Relaxed structures from a DFT study of interstitial H near the interface of pseudomorphic Si on Si0.75Ge0.25(001)

They can include metastable forms and reference structures, such as a clean host or a free molecule. Learned potentials proposed many of the starting structures, and made any amorphous part.

A periodic cell (Ge30HSi210, charge +1), relaxed in r2SCAN:
241
Lattice="12.287 0 0 0 12.287 0 0 0 32.6992" pbc="T T T"
Si 7.989 0.604 0.692
Si 11.671 1.87 0.696
Si 3.067 3.06 0.714
Si 6.743 4.326 0.694
Ge 10.44 5.526 0.718
Si 1.847 6.747 0.713
Si 5.521 7.998 0.71
Ge 9.206 9.219 0.717
Ge 0.635 10.405 0.695
Si 4.309 11.672 0.718
Si 6.163 6.164 2.049
Ge 0.014 0.025 2.08
Si 3.694 1.226 2.073
Ge 7.378 2.465 2.075
Si 11.071 3.666 2.097
Si 2.43 4.895 2.054
Si 9.841 7.376 2.112
Si 1.242 8.559 2.101
Si 4.903 9.828 2.08
Si 8.553 11.079 2.081
Si 1.882 0.612 3.449
Si 5.521 1.811 3.442
Si 0.61 4.312 3.44
Ge 4.29 5.545 3.42
Si 7.986 6.77 3.419
Si 3.07 9.218 3.448
Si 6.734 10.446 3.443
Si 9.249 3.055 3.457
Si 11.689 7.966 3.458
Ge 10.404 11.672 3.478
Si 6.145 0 4.81
Ge 1.223 2.454 4.838
Ge 4.916 3.657 4.846
Ge 8.613 4.92 4.823
Si 0.007 6.131 4.826
Si 3.647 7.384 4.812
Si 7.365 8.593 4.762
Si 11.076 9.797 4.8
Si 2.49 11.073 4.796
Si 9.812 1.252 4.862
Si 7.963 0.642 6.181
Si 11.644 1.837 6.228
Si 3.061 3.072 6.242
Si 6.771 4.287 6.221
Si 10.481 5.51 6.209
Si 1.842 6.74 6.185
Ge 5.533 7.952 6.165
Ge 9.222 9.161 6.162
Ge 0.627 10.458 6.183
Si 4.303 11.718 6.162
Si 1.223 8.573 7.532
Ge 4.93 9.87 7.548
Si 0.001 0.022 7.59
Si 3.692 1.232 7.569
Si 7.372 2.456 7.567
Si 11.062 3.678 7.585
Si 2.455 4.916 7.571
Si 6.141 6.103 7.573
Si 9.817 7.31 7.564
Ge 8.618 11.073 7.562
Si 1.852 0.629 8.927
Si 5.529 1.866 8.918
Si 9.212 3.05 8.931
Si 0.622 4.297 8.936
Si 4.305 5.487 8.924
Si 7.984 6.702 8.909
Ge 11.665 7.98 8.938
Ge 3.038 9.222 8.936
Si 6.775 10.446 8.938
Si 10.473 11.676 8.959
Ge 6.176 0.021 10.303
Si 9.822 1.216 10.293
Si 1.267 2.469 10.286
Si 4.915 3.672 10.311
Si 8.566 4.877 10.277
Si 0.028 6.122 10.307
Ge 3.698 7.328 10.329
Ge 7.391 8.575 10.296
Si 11.056 9.844 10.334
Si 2.405 11.081 10.298
Ge 10.418 5.542 11.643
Si 8.026 0.628 11.705
Ge 11.698 1.808 11.657
Si 3.075 3.076 11.676
Si 6.753 4.287 11.671
Si 1.831 6.721 11.701
Si 5.561 7.931 11.697
Si 9.226 9.239 11.695
Si 0.616 10.429 11.679
Ge 4.263 11.681 11.677
Si 7.391 2.468 13.036
Si 9.779 7.384 13.031
Si 1.257 8.591 13.016
Si 3.65 1.247 13.056
Ge 11.057 3.681 13.082
Si 2.473 4.901 13.058
Si 6.156 6.111 13.063
Ge 4.951 9.791 13.066
Si 8.609 11.067 13.062
Si 0.013 12.24 13.059
Si 1.839 0.574 14.407
Ge 5.528 1.842 14.426
Si 9.178 3.098 14.436
Si 0.653 4.282 14.416
Si 4.309 5.515 14.422
Si 7.98 6.757 14.426
Ge 11.666 7.974 14.374
Si 3.08 9.152 14.411
Si 10.456 11.668 14.408
Si 6.797 10.449 14.452
Si 2.523 11.026 15.728
Ge 9.795 1.225 15.803
Ge 1.255 2.434 15.811
Si 4.923 3.708 15.812
Si 8.589 4.929 15.8
Ge 0.019 6.109 15.818
Si 3.706 7.346 15.794
Si 7.381 8.598 15.794
Si 11.001 9.817 15.758
Si 6.14 12.262 15.813
Si 0.715 10.137 16.925
Si 7.942 0.609 17.192
Si 11.634 1.931 17.176
Si 3.113 3.075 17.184
Si 6.758 4.315 17.165
Si 10.41 5.54 17.175
Si 1.898 6.713 17.176
Si 5.539 7.984 17.15
Si 9.206 9.214 17.173
Si 4.3 11.65 17.166
H 0.364 11.395 17.84
Si 3.7 1.224 18.515
Si 7.359 2.47 18.526
Si 2.478 4.892 18.547
Si 6.145 6.151 18.522
Si 9.82 7.38 18.527
Si 1.262 8.527 18.544
Si 4.922 9.817 18.516
Si 8.581 11.06 18.522
Si 11.031 3.737 18.557
Si 12.181 0.312 18.769
Si 1.891 0.667 19.943
Si 5.528 1.846 19.887
Si 9.194 3.082 19.892
Si 0.614 4.321 19.889
Si 4.311 5.537 19.889
Si 7.979 6.767 19.883
Si 11.663 7.989 19.875
Si 3.085 9.226 19.88
Si 6.751 10.441 19.886
Si 10.376 11.675 19.941
Si 6.141 0.003 21.235
Si 4.916 3.693 21.241
Si 8.592 4.928 21.241
Si 0 6.159 21.244
Si 3.686 7.38 21.239
Si 7.368 8.604 21.24
Si 11.065 9.828 21.246
Si 2.454 11.058 21.245
Si 9.802 1.258 21.271
Si 1.228 2.503 21.275
Si 7.966 0.62 22.61
Si 11.667 1.854 22.604
Si 3.081 3.097 22.61
Si 6.755 4.307 22.595
Si 10.44 5.537 22.588
Si 1.843 6.772 22.593
Si 5.527 7.994 22.593
Si 9.211 9.217 22.591
Si 0.612 10.453 22.598
Si 4.301 11.68 22.591
Si 12.283 0.009 23.948
Si 3.683 1.237 23.943
Si 11.053 3.7 23.949
Si 6.139 6.151 23.944
Si 9.828 7.376 23.944
Si 1.227 8.609 23.948
Si 4.913 9.836 23.943
Si 8.6 11.061 23.946
Si 7.363 2.468 23.953
Si 2.456 4.935 23.954
Si 1.841 0.624 25.295
Si 5.522 1.849 25.298
Si 9.211 3.077 25.298
Si 0.612 4.311 25.297
Si 4.3 5.541 25.3
Si 7.985 6.761 25.293
Si 11.669 7.993 25.295
Si 3.071 9.225 25.294
Si 6.755 10.447 25.295
Si 10.441 11.679 25.298
Si 6.14 0.004 26.645
Si 9.828 1.235 26.65
Si 1.227 2.467 26.647
Si 4.91 3.692 26.646
Si 8.595 4.918 26.647
Si 12.283 6.151 26.649
Si 3.684 7.383 26.645
Si 7.372 8.604 26.644
Si 11.057 9.835 26.647
Si 2.456 11.067 26.644
Si 7.982 0.618 27.996
Si 11.673 1.851 27.998
Si 3.071 3.079 27.997
Si 6.752 4.301 27.997
Si 10.439 5.53 27.996
Si 1.843 6.766 27.995
Si 5.529 7.989 27.992
Si 9.213 9.22 27.996
Si 0.615 10.45 27.994
Si 4.298 11.678 27.997
Si 0.004 0.005 29.344
Si 3.685 1.236 29.349
Si 7.365 2.458 29.349
Si 2.457 4.923 29.345
Si 6.134 6.144 29.344
Si 9.822 7.373 29.342
Si 1.231 8.608 29.345
Si 4.917 9.83 29.339
Si 8.599 11.064 29.347
Si 11.056 3.691 29.353
Si 1.845 0.617 30.698
Si 5.525 1.846 30.706
Si 9.209 3.07 30.697
Si 0.62 4.307 30.696
Si 4.295 5.533 30.703
Si 7.975 6.76 30.689
Si 11.67 7.984 30.683
Si 3.081 9.213 30.694
Si 6.753 10.447 30.694
Si 10.447 11.682 30.69
Si 1.231 2.462 32.048
Si 8.574 4.913 32.033
Si 0.018 6.156 32.04
Si 7.343 8.596 32.037
Si 11.055 9.827 32.016
Si 2.495 11.063 32.035
Si 9.832 1.23 32.053
Si 4.902 3.689 32.058
Si 3.683 7.374 32.061
Si 6.143 12.285 32.053

A periodic cell (Ge30HSi210, net moment 1 μB), relaxed in r2SCAN:
241
Lattice="12.287 0 0 0 12.287 0 0 0 32.6992" pbc="T T T"
Si 7.988 0.603 0.691
Si 11.671 1.87 0.696
Si 3.066 3.06 0.714
Si 6.742 4.326 0.693
Ge 10.44 5.526 0.717
Si 1.847 6.747 0.712
Si 5.521 7.998 0.71
Ge 9.206 9.219 0.717
Ge 0.634 10.405 0.695
Si 4.309 11.672 0.718
Si 6.162 6.164 2.05
Ge 0.013 0.025 2.081
Si 3.693 1.226 2.074
Ge 7.377 2.465 2.076
Si 11.07 3.667 2.099
Si 2.43 4.895 2.055
Si 9.841 7.376 2.113
Si 1.242 8.559 2.102
Si 4.903 9.828 2.082
Si 8.552 11.078 2.082
Si 5.52 1.812 3.445
Si 0.609 4.313 3.443
Ge 4.289 5.546 3.424
Si 7.985 6.771 3.422
Si 6.733 10.447 3.447
Si 1.881 0.613 3.452
Si 9.248 3.056 3.46
Si 11.688 7.966 3.46
Si 3.069 9.218 3.451
Ge 10.403 11.673 3.48
Si 6.144 0.001 4.814
Ge 1.222 2.455 4.842
Ge 8.613 4.921 4.827
Si 0.006 6.132 4.83
Si 3.647 7.384 4.817
Si 7.364 8.593 4.767
Si 11.075 9.798 4.803
Si 2.489 11.073 4.8
Si 9.81 1.253 4.866
Ge 4.916 3.657 4.851
Si 7.961 0.645 6.187
Si 11.642 1.839 6.232
Si 3.059 3.074 6.247
Si 6.772 4.289 6.227
Si 10.48 5.512 6.215
Si 1.84 6.741 6.191
Ge 5.531 7.953 6.172
Ge 9.221 9.163 6.168
Ge 0.626 10.459 6.188
Si 4.301 11.719 6.167
Si 1.221 8.574 7.539
Si -0.001 0.025 7.596
Si 3.69 1.234 7.574
Si 7.374 2.46 7.577
Si 11.061 3.679 7.592
Si 2.453 4.917 7.579
Si 6.139 6.103 7.582
Si 9.816 7.313 7.572
Ge 4.928 9.872 7.556
Ge 8.616 11.076 7.568
Si 1.85 0.63 8.934
Si 5.528 1.87 8.924
Si 9.215 3.054 8.945
Si 0.62 4.296 8.945
Si 4.302 5.488 8.936
Si 7.983 6.705 8.918
Ge 11.664 7.983 8.948
Ge 3.035 9.223 8.945
Si 6.774 10.447 8.946
Si 10.471 11.68 8.966
Ge 6.176 0.027 10.307
Si 9.827 1.217 10.309
Si 1.265 2.466 10.298
Si 4.912 3.671 10.322
Si 8.569 4.885 10.29
Si 0.024 6.121 10.316
Ge 3.693 7.33 10.342
Ge 7.387 8.577 10.308
Si 11.051 9.849 10.342
Si 2.401 11.083 10.308
Si 8.024 0.632 11.711
Ge 11.705 1.806 11.681
Si 3.072 3.07 11.691
Si 6.753 4.294 11.677
Ge 10.418 5.554 11.664
Si 1.825 6.719 11.711
Si 5.555 7.937 11.712
Si 9.223 9.241 11.704
Si 0.609 10.434 11.687
Ge 4.264 11.687 11.681
Si 7.393 2.476 13.041
Si 1.236 8.591 13.017
Si 3.647 1.237 13.076
Ge 11.06 3.687 13.097
Si 2.472 4.899 13.068
Si 6.153 6.114 13.073
Si 9.789 7.401 13.059
Ge 4.937 9.803 13.077
Si 8.605 11.071 13.067
Si 0.019 12.232 13.093
Si 1.855 0.556 14.445
Ge 5.533 1.847 14.43
Si 9.178 3.1 14.447
Si 0.656 4.286 14.432
Si 4.307 5.515 14.434
Si 7.978 6.763 14.434
Ge 11.661 8.014 14.419
Si 3.055 9.156 14.397
Si 10.443 11.662 14.423
Si 6.793 10.451 14.457
Ge 9.815 1.233 15.809
Ge 1.249 2.426 15.825
Si 4.922 3.709 15.819
Si 8.591 4.934 15.806
Ge 0.019 6.121 15.828
Si 3.689 7.357 15.783
Si 7.374 8.598 15.802
Si 11.022 9.858 15.817
Si 6.162 12.277 15.814
Si 2.493 10.915 15.899
H 2.95 9.655 16.826
Si 5.52 8.005 17.148
Si 7.963 0.607 17.197
Si 11.663 1.856 17.206
Si 3.105 3.097 17.192
Si 6.758 4.32 17.169
Si 10.418 5.522 17.184
Si 1.874 6.782 17.188
Si 9.2 9.214 17.171
Si 0.549 10.46 17.19
Si 4.338 11.71 17.187
Si 12.271 0.017 18.546
Si 3.698 1.254 18.536
Si 7.366 2.471 18.526
Si 11.047 3.697 18.542
Si 2.462 4.933 18.536
Si 6.136 6.165 18.517
Si 9.825 7.376 18.527
Si 1.212 8.62 18.528
Si 4.922 9.847 18.523
Si 8.593 11.053 18.537
Si 1.847 0.622 19.878
Si 5.536 1.854 19.892
Si 9.207 3.073 19.887
Si 0.613 4.311 19.88
Si 4.305 5.542 19.884
Si 7.979 6.766 19.877
Si 11.668 7.982 19.883
Si 3.068 9.234 19.868
Si 6.758 10.439 19.892
Si 10.433 11.672 19.89
Si 6.146 0.003 21.236
Si 9.821 1.23 21.239
Si 1.227 2.465 21.229
Si 4.916 3.698 21.238
Si 8.594 4.921 21.231
Si 12.283 6.146 21.238
Si 3.682 7.388 21.226
Si 7.373 8.601 21.242
Si 11.055 9.827 21.235
Si 2.459 11.067 21.233
Si 7.983 0.616 22.592
Si 11.671 1.847 22.581
Si 3.069 3.08 22.582
Si 6.757 4.307 22.59
Si 10.439 5.53 22.585
Si 1.842 6.767 22.581
Si 5.524 7.992 22.584
Si 9.215 9.216 22.591
Si 0.613 10.449 22.581
Si 4.3 11.681 22.584
Si 12.285 0.004 23.934
Si 3.684 1.236 23.934
Si 7.37 2.461 23.939
Si 11.055 3.688 23.936
Si 2.455 4.922 23.934
Si 6.14 6.15 23.938
Si 9.829 7.373 23.939
Si 1.227 8.607 23.935
Si 4.913 9.836 23.935
Si 8.6 11.06 23.942
Si 1.841 0.62 25.285
Si 5.526 1.846 25.287
Si 9.213 3.072 25.289
Si 0.612 4.306 25.285
Si 4.298 5.532 25.286
Si 7.985 6.76 25.289
Si 11.672 7.989 25.288
Si 3.07 9.221 25.285
Si 6.755 10.446 25.289
Si 10.444 11.677 25.29
Si 6.139 0.002 26.639
Si 9.828 1.231 26.644
Si 1.227 2.464 26.638
Si 4.912 3.688 26.637
Si 8.597 4.914 26.64
Si 12.285 6.147 26.641
Si 3.684 7.377 26.634
Si 7.372 8.602 26.639
Si 11.058 9.832 26.64
Si 2.456 11.064 26.636
Si 7.981 0.615 27.99
Si 11.674 1.849 27.993
Si 3.072 3.076 27.989
Si 6.753 4.299 27.991
Si 10.44 5.528 27.99
Si 1.843 6.762 27.988
Si 5.528 7.985 27.984
Si 9.214 9.219 27.991
Si 0.616 10.447 27.988
Si 4.297 11.676 27.991
Si 0.004 0.003 29.339
Si 3.685 1.234 29.344
Si 7.365 2.455 29.345
Si 11.057 3.689 29.349
Si 2.458 4.92 29.339
Si 6.134 6.142 29.339
Si 9.823 7.371 29.337
Si 1.232 8.606 29.34
Si 4.916 9.827 29.333
Si 8.599 11.062 29.343
Si 1.844 0.616 30.696
Si 5.524 1.844 30.703
Si 9.208 3.068 30.694
Si 0.621 4.306 30.693
Si 4.295 5.531 30.7
Si 7.975 6.759 30.685
Si 11.671 7.983 30.68
Si 3.081 9.211 30.691
Si 6.753 10.445 30.69
Si 10.447 11.681 30.687
Si 1.23 2.461 32.047
Si 8.573 4.912 32.031
Si 0.019 6.155 32.038
Si 7.343 8.594 32.035
Si 11.055 9.826 32.014
Si 2.495 11.062 32.033
Si 9.832 1.23 32.052
Si 4.902 3.688 32.056
Si 3.683 7.373 32.059
Si 6.142 12.284 32.051

A periodic cell (Ge30HSi210, net moment 1 μB), relaxed in r2SCAN:
241
Lattice="12.287 0 0 0 12.287 0 0 0 32.6992" pbc="T T T"
Si 7.989 0.604 0.691
Si 11.671 1.871 0.696
Si 3.067 3.061 0.714
Si 6.742 4.326 0.693
Ge 10.44 5.526 0.717
Si 1.847 6.747 0.712
Si 5.521 7.999 0.71
Ge 9.206 9.219 0.716
Ge 0.635 10.406 0.694
Si 4.309 11.672 0.718
Si 6.163 6.165 2.049
Ge 0.015 0.026 2.082
Si 3.695 1.227 2.074
Ge 7.379 2.466 2.076
Si 11.072 3.667 2.099
Si 2.431 4.896 2.055
Si 9.842 7.377 2.113
Si 1.243 8.56 2.102
Si 4.904 9.83 2.081
Si 8.553 11.08 2.081
Si 5.522 1.815 3.446
Si 0.611 4.315 3.443
Ge 4.29 5.548 3.423
Si 7.986 6.773 3.421
Si 6.735 10.45 3.446
Si 1.883 0.616 3.452
Si 9.249 3.059 3.46
Si 11.69 7.969 3.459
Si 3.07 9.221 3.451
Ge 10.405 11.676 3.48
Si 6.148 0.005 4.815
Ge 1.225 2.458 4.843
Ge 8.614 4.924 4.827
Si 0.008 6.135 4.83
Si 3.649 7.388 4.816
Si 7.367 8.597 4.765
Si 11.078 9.801 4.803
Si 2.492 11.077 4.8
Si 9.813 1.256 4.867
Ge 4.918 3.661 4.851
Si 7.965 0.649 6.189
Si 11.645 1.843 6.234
Si 3.063 3.078 6.249
Si 6.772 4.294 6.227
Si 10.482 5.516 6.215
Si 1.843 6.746 6.189
Ge 5.535 7.96 6.17
Ge 9.223 9.166 6.167
Ge 0.629 10.464 6.188
Si 4.305 11.723 6.168
Si 1.225 8.579 7.538
Si 0.003 0.029 7.597
Si 3.695 1.238 7.576
Si 7.375 2.466 7.576
Si 11.063 3.685 7.592
Si 2.456 4.923 7.578
Si 6.143 6.112 7.579
Si 9.819 7.318 7.572
Ge 4.932 9.877 7.557
Ge 8.621 11.079 7.568
Si 1.854 0.636 8.935
Si 5.533 1.873 8.927
Si 9.215 3.063 8.944
Si 0.623 4.305 8.945
Si 4.307 5.499 8.931
Si 7.986 6.712 8.919
Ge 11.668 7.989 8.946
Ge 3.039 9.23 8.945
Si 6.779 10.453 8.947
Si 10.476 11.684 8.967
Ge 6.182 0.027 10.314
Si 9.825 1.225 10.301
Si 1.268 2.477 10.294
Si 4.918 3.684 10.314
Si 8.573 4.895 10.294
Si 0.03 6.132 10.318
Ge 3.699 7.338 10.343
Ge 7.393 8.584 10.311
Si 11.061 9.854 10.344
Si 2.407 11.089 10.309
Si 8.034 0.634 11.717
Ge 11.698 1.816 11.666
Si 3.08 3.088 11.68
Si 6.755 4.3 11.678
Ge 10.425 5.566 11.667
Si 1.83 6.733 11.714
Si 5.561 7.946 11.715
Si 9.233 9.247 11.707
Si 0.618 10.44 11.693
Ge 4.268 11.688 11.687
Si 7.393 2.479 13.04
Si 1.254 8.6 13.033
Si 3.656 1.259 13.056
Ge 11.06 3.692 13.09
Si 2.474 4.91 13.065
Si 6.157 6.121 13.075
Si 9.798 7.414 13.068
Ge 4.942 9.802 13.09
Si 8.621 11.071 13.076
Si 0.012 12.251 13.072
Si 1.847 0.592 14.403
Ge 5.534 1.848 14.431
Si 9.178 3.106 14.44
Si 0.655 4.293 14.425
Si 4.307 5.529 14.433
Si 7.986 6.768 14.437
Ge 11.678 8.03 14.433
Si 3.061 9.178 14.435
Si 10.466 11.666 14.437
Si 6.803 10.457 14.459
Si 2.491 11.051 15.737
Ge 9.808 1.241 15.803
Ge 1.244 2.439 15.816
Si 4.918 3.713 15.818
Si 8.592 4.935 15.807
Ge 0.019 6.121 15.822
Si 3.696 7.361 15.803
Si 7.391 8.607 15.803
Si 11.071 9.874 15.843
Si 6.154 12.27 15.82
Si 4.297 11.659 17.139
Si 7.96 0.606 17.191
Si 11.651 1.868 17.194
Si 3.108 3.073 17.188
Si 6.758 4.313 17.167
Si 10.419 5.524 17.183
Si 1.883 6.735 17.188
Si 5.54 7.991 17.155
Si 9.226 9.224 17.174
Si 0.749 10.495 17.261
H 1.987 10.95 18.21
Si 3.681 1.209 18.515
Si 7.358 2.462 18.524
Si 11.042 3.699 18.545
Si 2.469 4.898 18.543
Si 6.139 6.149 18.521
Si 9.819 7.374 18.526
Si 1.228 8.542 18.545
Si 4.894 9.82 18.51
Si 8.578 11.051 18.533
Si 12.236 0.048 18.558
Si 1.824 0.628 19.879
Si 5.518 1.835 19.875
Si 9.199 3.069 19.885
Si 0.611 4.303 19.885
Si 4.306 5.529 19.887
Si 7.977 6.761 19.878
Si 11.658 7.972 19.883
Si 3.063 9.197 19.881
Si 6.733 10.434 19.875
Si 10.41 11.67 19.891
Si 9.816 1.231 21.241
Si 1.228 2.466 21.241
Si 4.912 3.68 21.232
Si 8.593 4.917 21.232
Si 12.284 6.14 21.24
Si 3.691 7.368 21.241
Si 7.362 8.6 21.233
Si 11.053 9.826 21.23
Si 2.445 11.057 21.217
Si 6.136 12.283 21.229
Si 7.975 0.609 22.588
Si 11.667 1.844 22.584
Si 3.069 3.079 22.589
Si 6.753 4.296 22.585
Si 10.438 5.525 22.585
Si 1.842 6.758 22.587
Si 5.529 7.981 22.592
Si 9.209 9.213 22.581
Si 0.61 10.444 22.58
Si 4.288 11.671 22.575
Si 12.281 -0.001 23.933
Si 3.679 1.228 23.931
Si 7.366 2.454 23.938
Si 11.051 3.683 23.939
Si 2.454 4.918 23.941
Si 6.141 6.139 23.94
Si 9.825 7.37 23.934
Si 1.224 8.602 23.934
Si 4.909 9.831 23.931
Si 8.597 11.055 23.937
Si 1.837 0.616 25.284
Si 5.522 1.84 25.285
Si 9.209 3.067 25.289
Si 0.609 4.3 25.288
Si 4.297 5.529 25.29
Si 7.985 6.753 25.288
Si 11.668 7.986 25.285
Si 3.067 9.217 25.284
Si 6.752 10.442 25.285
Si 10.44 11.672 25.288
Si 9.826 1.227 26.643
Si 1.225 2.458 26.639
Si 4.91 3.683 26.637
Si 8.596 4.909 26.641
Si 12.282 6.144 26.639
Si 3.683 7.375 26.635
Si 7.37 8.598 26.636
Si 11.055 9.829 26.638
Si 2.454 11.061 26.635
Si 6.138 12.285 26.637
Si 7.98 0.612 27.99
Si 11.671 1.845 27.993
Si 3.07 3.072 27.99
Si 6.751 4.295 27.99
Si 10.439 5.524 27.99
Si 1.841 6.76 27.987
Si 5.527 7.984 27.984
Si 9.212 9.216 27.989
Si 0.614 10.445 27.987
Si 4.295 11.673 27.99
Si 0.003 0 29.339
Si 3.684 1.231 29.344
Si 7.365 2.453 29.344
Si 11.057 3.686 29.349
Si 2.457 4.918 29.338
Si 6.133 6.14 29.338
Si 9.822 7.368 29.336
Si 1.23 8.604 29.339
Si 4.916 9.826 29.333
Si 8.598 11.06 29.342
Si 1.844 0.614 30.695
Si 5.524 1.843 30.703
Si 9.208 3.067 30.694
Si 0.62 4.304 30.693
Si 4.294 5.531 30.699
Si 7.974 6.758 30.684
Si 11.67 7.982 30.679
Si 3.08 9.21 30.69
Si 6.752 10.445 30.69
Si 10.446 11.679 30.687
Si 1.231 2.46 32.047
Si 8.574 4.911 32.03
Si 0.019 6.154 32.037
Si 7.343 8.594 32.034
Si 11.055 9.826 32.013
Si 2.495 11.062 32.033
Si 9.833 1.229 32.051
Si 4.902 3.688 32.055
Si 3.683 7.372 32.058
Si 6.143 12.284 32.051
